Relaxed structures from a DFT study of O2 adsorbed on Rh(211) precovered with 16.9 O per nm²

They can include metastable forms and reference structures, such as a clean host or a free molecule. Learned potentials proposed many of the starting structures, and made any amorphous part.

A slab (O20Rh72, net moment 0.2 μB), relaxed in rev-vdW-DF2 with the first 36 atoms held:
92
Lattice="10.4379 0 0 -2.0876 10.227 0 0 0 25" pbc="T T F"
Rh 9.394 0.852 6
Rh 7.307 2.557 6
Rh 5.219 4.261 6
Rh 3.131 5.966 6
Rh 1.044 7.67 6
Rh -1.044 9.375 6
Rh 3.479 0 6.778
Rh 1.392 1.704 6.778
Rh -0.696 3.409 6.778
Rh 7.654 5.114 6.778
Rh 5.567 6.818 6.778
Rh 3.479 8.523 6.778
Rh 5.915 0.852 7.556
Rh 3.827 2.557 7.556
Rh 1.74 4.261 7.556
Rh -0.348 5.966 7.556
Rh 8.002 7.67 7.556
Rh 5.915 9.375 7.556
Rh 0 0 8.334
Rh 8.35 1.704 8.334
Rh 6.263 3.409 8.334
Rh 4.175 5.114 8.334
Rh 2.088 6.818 8.334
Rh 0 8.523 8.334
Rh 2.436 0.852 9.112
Rh 0.348 2.557 9.112
Rh 8.698 4.261 9.112
Rh 6.611 5.966 9.112
Rh 4.523 7.67 9.112
Rh 2.436 9.375 9.112
Rh 6.959 0 9.89
Rh 4.871 1.704 9.89
Rh 2.783 3.409 9.89
Rh 0.696 5.114 9.89
Rh -1.392 6.818 9.89
Rh 6.959 8.523 9.89
Rh 9.411 0.838 10.645
Rh 7.302 2.572 10.624
Rh 5.223 4.269 10.628
Rh -1.024 9.367 10.639
Rh 3.12 5.938 10.704
Rh 1.052 7.662 10.667
Rh 1.397 1.673 11.424
Rh 9.719 3.406 11.373
Rh 7.658 5.16 11.407
Rh 3.495 0.007 11.492
Rh 5.559 6.816 11.453
Rh 3.462 8.512 11.498
Rh 3.815 2.586 12.124
Rh 5.939 9.401 12.148
Rh 5.924 0.924 12.21
Rh 1.652 4.186 12.242
Rh -0.369 5.939 12.167
Rh 7.98 7.658 12.186
Rh 8.429 1.687 12.921
Rh 6.366 3.551 12.93
Rh -0.043 8.492 12.924
Rh 0.023 0.033 12.961
Rh 4.237 5.02 13.048
Rh 2.086 6.731 13.001
Rh 6.681 6.065 13.822
O 0.49 3.447 13.902
O 3.232 2.408 14.025
O 8.003 3.243 14.042
Rh 4.499 7.753 14.124
O 5.8 9.311 14.128
Rh 2.251 0.686 14.292
O 5.787 0.978 14.278
Rh 9.405 4.668 14.264
Rh 2.511 9.586 14.277
O 3.371 6.18 14.41
O 1.311 7.998 14.382
O 5.337 4.026 14.545
O -0.998 9.317 14.485
Rh 10.044 1.724 14.929
Rh 8.901 7.374 15.008
O 8.077 5.635 15.221
Rh 7.518 0.688 15.26
Rh 2.039 3.664 15.255
Rh 0.784 6.327 15.341
Rh 4.683 2.362 15.423
O 5.892 7.043 15.364
O 3.735 8.825 15.537
O 3.736 0.518 15.634
O 1.365 1.848 15.687
Rh 6.891 8.679 15.831
O 9.305 0.381 16.099
O 3.516 3.53 16.41
O 1.042 4.861 16.361
O 7.134 1.851 16.736
O 8.279 7.895 16.757
O 5.923 2.394 16.896

A slab (O20Rh72, net moment 0.8 μB), relaxed in rev-vdW-DF2 with the first 36 atoms held:
92
Lattice="10.4379 0 0 -2.0876 10.227 0 0 0 25" pbc="T T F"
Rh 9.394 0.852 6
Rh 7.307 2.557 6
Rh 5.219 4.261 6
Rh 3.131 5.966 6
Rh 1.044 7.67 6
Rh -1.044 9.375 6
Rh 3.479 0 6.778
Rh 1.392 1.704 6.778
Rh -0.696 3.409 6.778
Rh 7.654 5.114 6.778
Rh 5.567 6.818 6.778
Rh 3.479 8.523 6.778
Rh 5.915 0.852 7.556
Rh 3.827 2.557 7.556
Rh 1.74 4.261 7.556
Rh -0.348 5.966 7.556
Rh 8.002 7.67 7.556
Rh 5.915 9.375 7.556
Rh 0 0 8.334
Rh 8.35 1.704 8.334
Rh 6.263 3.409 8.334
Rh 4.175 5.114 8.334
Rh 2.088 6.818 8.334
Rh 0 8.523 8.334
Rh 2.436 0.852 9.112
Rh 0.348 2.557 9.112
Rh 8.698 4.261 9.112
Rh 6.611 5.966 9.112
Rh 4.523 7.67 9.112
Rh 2.436 9.375 9.112
Rh 6.959 0 9.89
Rh 4.871 1.704 9.89
Rh 2.783 3.409 9.89
Rh 0.696 5.114 9.89
Rh -1.392 6.818 9.89
Rh 6.959 8.523 9.89
Rh 7.299 2.578 10.626
Rh 5.235 4.281 10.621
Rh -1.036 9.366 10.634
Rh 9.398 0.835 10.654
Rh 3.144 5.968 10.666
Rh 1.043 7.67 10.658
Rh 1.403 1.66 11.422
Rh 7.686 5.147 11.437
Rh 3.483 0.009 11.496
Rh -0.65 3.38 11.514
Rh 5.573 6.818 11.457
Rh 3.466 8.53 11.464
Rh 3.83 2.601 12.079
Rh 5.902 0.913 12.217
Rh 1.76 4.282 12.179
Rh -0.355 5.948 12.211
Rh 7.973 7.651 12.182
Rh 5.913 9.384 12.171
Rh 8.306 1.659 12.911
Rh 6.308 3.55 12.935
Rh 2.119 6.783 12.938
Rh -0.068 8.492 12.91
Rh 10.396 0.004 12.964
Rh 4.227 5.069 13.04
O -0.007 3.135 13.594
O 3.129 2.397 13.914
Rh 6.705 6.076 13.85
Rh 4.466 7.78 14.128
Rh 2.19 0.658 14.18
O 7.796 3.127 14.179
O 5.774 9.323 14.174
O 5.693 1.032 14.304
Rh 9.181 4.549 14.341
O 1.305 8.005 14.346
Rh 2.458 9.621 14.273
O 3.328 6.216 14.4
O 5.228 4.05 14.525
O -1.051 9.303 14.465
Rh 1.723 3.589 14.817
Rh 9.785 1.554 14.949
Rh 0.659 6.252 15.044
Rh 8.819 7.421 15.057
O 8.007 5.686 15.325
Rh 7.359 0.651 15.354
Rh 4.488 2.421 15.366
O 5.815 7 15.379
O 1.163 1.785 15.478
O 3.7 8.876 15.536
O 3.603 0.548 15.59
O 0.221 4.569 15.739
Rh 6.769 8.617 15.935
O 3.12 3.655 16.088
O 9.123 0.316 16.263
O 6.858 1.808 16.805
O 8.243 7.949 16.816
O 5.67 2.428 16.887

A slab (O20Rh72, net moment 0.5 μB), relaxed in rev-vdW-DF2 with the first 36 atoms held:
92
Lattice="10.4379 0 0 -2.0876 10.227 0 0 0 25" pbc="T T F"
Rh 9.394 0.852 6
Rh 7.307 2.557 6
Rh 5.219 4.261 6
Rh 3.131 5.966 6
Rh 1.044 7.67 6
Rh -1.044 9.375 6
Rh 3.479 0 6.778
Rh 1.392 1.704 6.778
Rh -0.696 3.409 6.778
Rh 7.654 5.114 6.778
Rh 5.567 6.818 6.778
Rh 3.479 8.523 6.778
Rh 5.915 0.852 7.556
Rh 3.827 2.557 7.556
Rh 1.74 4.261 7.556
Rh -0.348 5.966 7.556
Rh 8.002 7.67 7.556
Rh 5.915 9.375 7.556
Rh 0 0 8.334
Rh 8.35 1.704 8.334
Rh 6.263 3.409 8.334
Rh 4.175 5.114 8.334
Rh 2.088 6.818 8.334
Rh 0 8.523 8.334
Rh 2.436 0.852 9.112
Rh 0.348 2.557 9.112
Rh 8.698 4.261 9.112
Rh 6.611 5.966 9.112
Rh 4.523 7.67 9.112
Rh 2.436 9.375 9.112
Rh 6.959 0 9.89
Rh 4.871 1.704 9.89
Rh 2.783 3.409 9.89
Rh 0.696 5.114 9.89
Rh -1.392 6.818 9.89
Rh 6.959 8.523 9.89
Rh 7.298 2.573 10.624
Rh 5.235 4.278 10.626
Rh -1.035 9.362 10.642
Rh 9.408 0.828 10.666
Rh 3.147 5.966 10.658
Rh 1.042 7.664 10.677
Rh 1.399 1.656 11.419
Rh 7.681 5.148 11.434
Rh 3.472 0.008 11.469
Rh -0.644 3.383 11.509
Rh 5.581 6.807 11.451
Rh 3.463 8.55 11.451
Rh 3.825 2.59 12.078
Rh 5.908 0.914 12.208
Rh 1.759 4.274 12.169
Rh -0.362 5.939 12.205
Rh 7.983 7.651 12.182
Rh 5.916 9.391 12.176
Rh 8.319 1.684 12.899
Rh 6.314 3.559 12.942
Rh 2.129 6.749 12.924
Rh 4.206 5.046 13.048
Rh -0.092 8.483 12.954
Rh 8.329 10.217 12.995
O -0.052 3.192 13.597
O 3.127 2.334 13.907
Rh 6.792 6.117 13.91
Rh 4.412 7.788 13.946
O 7.814 3.16 14.184
O 5.643 9.369 14.16
Rh 2.516 9.611 14.202
Rh 2.208 0.58 14.272
O 5.686 1.064 14.28
O 1.361 8.008 14.292
Rh 9.162 4.622 14.403
O 3.335 6.234 14.414
O 5.224 4.054 14.524
O -1.073 9.258 14.544
Rh 1.727 3.57 14.776
Rh 9.762 1.581 14.944
Rh 0.763 6.22 15.118
Rh 7.314 0.719 15.335
O 5.713 7.069 15.282
Rh 4.485 2.414 15.353
Rh 8.788 7.414 15.433
O 1.143 1.762 15.457
O 7.965 5.668 15.483
O 3.704 0.48 15.596
O 0.277 4.501 15.755
Rh 6.62 8.689 15.857
O 3.11 3.618 16.067
O 9.074 0.359 16.254
O -0.04 7.234 16.455
O 6.833 1.833 16.823
O 5.655 2.472 16.89
O 7.813 7.985 17.038

A slab (O20Rh72, net moment 0.7 μB), relaxed in rev-vdW-DF2 with the first 36 atoms held:
92
Lattice="10.4379 0 0 -2.0876 10.227 0 0 0 25" pbc="T T F"
Rh 9.394 0.852 6
Rh 7.307 2.557 6
Rh 5.219 4.261 6
Rh 3.131 5.966 6
Rh 1.044 7.67 6
Rh -1.044 9.375 6
Rh 3.479 0 6.778
Rh 1.392 1.704 6.778
Rh -0.696 3.409 6.778
Rh 7.654 5.114 6.778
Rh 5.567 6.818 6.778
Rh 3.479 8.523 6.778
Rh 5.915 0.852 7.556
Rh 3.827 2.557 7.556
Rh 1.74 4.261 7.556
Rh -0.348 5.966 7.556
Rh 8.002 7.67 7.556
Rh 5.915 9.375 7.556
Rh 0 0 8.334
Rh 8.35 1.704 8.334
Rh 6.263 3.409 8.334
Rh 4.175 5.114 8.334
Rh 2.088 6.818 8.334
Rh 0 8.523 8.334
Rh 2.436 0.852 9.112
Rh 0.348 2.557 9.112
Rh 8.698 4.261 9.112
Rh 6.611 5.966 9.112
Rh 4.523 7.67 9.112
Rh 2.436 9.375 9.112
Rh 6.959 0 9.89
Rh 4.871 1.704 9.89
Rh 2.783 3.409 9.89
Rh 0.696 5.114 9.89
Rh -1.392 6.818 9.89
Rh 6.959 8.523 9.89
Rh 7.297 2.576 10.629
Rh 5.203 4.287 10.645
Rh -1.021 9.36 10.639
Rh 9.384 0.849 10.658
Rh 3.129 5.949 10.668
Rh 1.032 7.651 10.675
Rh 1.386 1.666 11.424
Rh 9.723 3.403 11.373
Rh 7.638 5.136 11.38
Rh 3.474 8.532 11.445
Rh 5.553 6.817 11.455
Rh 1.394 10.215 11.483
Rh 5.939 0.947 12.148
Rh 3.777 2.569 12.149
Rh 1.663 4.218 12.149
Rh 7.994 7.694 12.177
Rh -0.432 5.896 12.277
Rh 5.887 9.4 12.253
Rh 6.33 3.567 12.907
Rh 2.132 6.696 12.91
Rh -2.068 10.175 12.874
Rh 8.356 1.867 12.973
Rh -0.053 8.493 13.033
Rh 4.114 5.028 13.209
Rh 4.535 7.655 13.708
O 0.86 3.542 13.905
Rh 7.552 5.811 13.899
O 5.771 0.947 14.142
O 3.29 2.224 14.069
Rh 2.562 9.504 14.144
O 1.468 7.911 14.317
Rh 2.275 0.499 14.488
Rh -0.085 1.768 14.641
O 8.809 2.978 14.574
O 5.395 3.88 14.568
Rh -0.587 4.693 14.737
O 6.054 6.83 14.656
Rh 7.022 8.565 14.685
O -0.766 9.069 14.811
Rh 7.518 0.335 14.889
O 2.962 5.229 14.864
O 4.151 8.893 15.185
O 9.428 0.225 15.44
Rh 4.789 2.187 15.441
Rh 2.258 3.443 15.395
Rh 1.336 6.296 15.506
O 3.887 0.325 15.658
O 8.384 5.497 15.713
Rh -1.267 7.272 15.739
O 1.413 1.691 15.879
O 0.921 4.559 16.303
O 7.631 8.056 16.413
O 7.306 1.479 16.461
O 3.641 3.141 16.647
O 6.158 2.055 16.796
O 0.296 7.214 16.752

A slab (O20Rh72, net moment 0.4 μB), relaxed in rev-vdW-DF2 with the first 36 atoms held:
92
Lattice="10.4379 0 0 -2.0876 10.227 0 0 0 25" pbc="T T F"
Rh 9.394 0.852 6
Rh 7.307 2.557 6
Rh 5.219 4.261 6
Rh 3.131 5.966 6
Rh 1.044 7.67 6
Rh -1.044 9.375 6
Rh 3.479 0 6.778
Rh 1.392 1.704 6.778
Rh -0.696 3.409 6.778
Rh 7.654 5.114 6.778
Rh 5.567 6.818 6.778
Rh 3.479 8.523 6.778
Rh 5.915 0.852 7.556
Rh 3.827 2.557 7.556
Rh 1.74 4.261 7.556
Rh -0.348 5.966 7.556
Rh 8.002 7.67 7.556
Rh 5.915 9.375 7.556
Rh 0 0 8.334
Rh 8.35 1.704 8.334
Rh 6.263 3.409 8.334
Rh 4.175 5.114 8.334
Rh 2.088 6.818 8.334
Rh 0 8.523 8.334
Rh 2.436 0.852 9.112
Rh 0.348 2.557 9.112
Rh 8.698 4.261 9.112
Rh 6.611 5.966 9.112
Rh 4.523 7.67 9.112
Rh 2.436 9.375 9.112
Rh 6.959 0 9.89
Rh 4.871 1.704 9.89
Rh 2.783 3.409 9.89
Rh 0.696 5.114 9.89
Rh -1.392 6.818 9.89
Rh 6.959 8.523 9.89
Rh 7.306 2.57 10.639
Rh 5.235 4.274 10.636
Rh -1.026 9.358 10.628
Rh 9.403 0.838 10.654
Rh 3.143 5.955 10.677
Rh 1.05 7.662 10.672
Rh 1.402 1.656 11.425
Rh -0.683 3.408 11.428
Rh 7.669 5.147 11.433
Rh 3.488 0.001 11.485
Rh 5.568 6.809 11.483
Rh 3.468 8.534 11.463
Rh 3.823 2.595 12.091
Rh 5.916 9.398 12.142
Rh 5.898 0.922 12.231
Rh 1.731 4.266 12.174
Rh -0.372 5.963 12.191
Rh 7.973 7.651 12.167
Rh 8.346 1.679 12.939
Rh 2.117 6.745 12.948
Rh -0.096 8.481 12.948
Rh 8.324 10.191 12.918
Rh 6.335 3.557 12.966
Rh 4.238 5.041 13.054
O 0.116 3.353 13.531
O 3.098 2.383 13.929
Rh 6.821 6.135 13.927
Rh 4.427 7.8 14.089
O 5.693 9.399 14.125
Rh 2.113 0.678 14.179
O 7.888 3.189 14.166
O 5.667 1.016 14.331
O 1.302 7.967 14.305
Rh 2.412 9.608 14.28
Rh 9.222 4.678 14.399
O 3.353 6.202 14.409
O -1.068 9.295 14.51
O 5.225 4.005 14.551
Rh -0.259 1.75 14.745
Rh 1.724 3.53 14.863
Rh 0.83 6.172 15.225
Rh 7.416 0.785 15.264
O 5.833 7.136 15.311
Rh 4.467 2.373 15.39
Rh 8.839 7.413 15.404
O 7.998 5.67 15.486
O 3.621 8.798 15.521
O 3.514 0.55 15.585
O 0.263 4.461 15.839
Rh 6.773 8.828 15.776
O 9.339 0.494 15.923
O 3.055 3.492 16.169
O -0.009 7.25 16.465
O 6.908 1.868 16.762
O 5.664 2.367 16.904
O 7.876 8.05 16.994

A slab (O18Rh72), relaxed in rev-vdW-DF2 with the first 36 atoms held:
90
Lattice="10.4379 0 0 -2.0876 10.227 0 0 0 25" pbc="T T F"
Rh 9.394 0.852 6
Rh 7.307 2.557 6
Rh 5.219 4.261 6
Rh 3.131 5.966 6
Rh 1.044 7.67 6
Rh -1.044 9.375 6
Rh 3.479 0 6.778
Rh 1.392 1.704 6.778
Rh -0.696 3.409 6.778
Rh 7.654 5.114 6.778
Rh 5.567 6.818 6.778
Rh 3.479 8.523 6.778
Rh 5.915 0.852 7.556
Rh 3.827 2.557 7.556
Rh 1.74 4.261 7.556
Rh -0.348 5.966 7.556
Rh 8.002 7.67 7.556
Rh 5.915 9.375 7.556
Rh 0 0 8.334
Rh 8.35 1.704 8.334
Rh 6.263 3.409 8.334
Rh 4.175 5.114 8.334
Rh 2.088 6.818 8.334
Rh 0 8.523 8.334
Rh 2.436 0.852 9.112
Rh 0.348 2.557 9.112
Rh 8.698 4.261 9.112
Rh 6.611 5.966 9.112
Rh 4.523 7.67 9.112
Rh 2.436 9.375 9.112
Rh 6.959 0 9.89
Rh 4.871 1.704 9.89
Rh 2.783 3.409 9.89
Rh 0.696 5.114 9.89
Rh -1.392 6.818 9.89
Rh 6.959 8.523 9.89
Rh 7.298 2.582 10.617
Rh 5.241 4.283 10.635
Rh -1.036 9.364 10.632
Rh 9.402 0.835 10.655
Rh 3.149 5.964 10.671
Rh 1.043 7.666 10.662
Rh 1.402 1.666 11.416
Rh 7.682 5.146 11.444
Rh 3.48 0.005 11.492
Rh -0.657 3.385 11.527
Rh 5.575 6.825 11.467
Rh 3.468 8.528 11.466
Rh 3.829 2.59 12.079
Rh 5.885 0.912 12.194
Rh 1.762 4.279 12.176
Rh -0.357 5.949 12.22
Rh 7.978 7.651 12.18
Rh 5.92 9.383 12.171
Rh 8.297 1.684 12.874
Rh 2.12 6.781 12.941
Rh -0.065 8.499 12.913
Rh 6.327 3.542 12.972
Rh 4.243 5.061 13.05
Rh 8.322 10.224 12.951
O 0.004 3.164 13.6
O 3.127 2.374 13.907
Rh 6.728 6.079 13.861
Rh 2.19 0.638 14.222
Rh 4.406 7.747 14.152
O 5.686 9.285 14.161
O 5.662 1.043 14.275
O 7.762 3.032 14.32
Rh 2.449 9.615 14.297
Rh 9.159 4.533 14.398
O 3.294 6.16 14.417
O 1.295 7.996 14.356
O -1.06 9.29 14.474
O 5.242 4.054 14.553
Rh 1.721 3.611 14.839
Rh 9.836 1.591 14.893
Rh 0.629 6.248 15.041
Rh 7.409 0.792 15.13
Rh 8.793 7.424 15.089
Rh 4.451 2.433 15.337
O 7.989 5.681 15.373
O 5.804 6.998 15.377
O 1.185 1.8 15.507
O 3.612 0.531 15.637
O 3.654 8.815 15.571
O 0.227 4.573 15.772
Rh 6.72 8.644 15.9
O 3.134 3.614 16.117
O 9.058 0.37 16.172
O 8.189 8.001 16.816
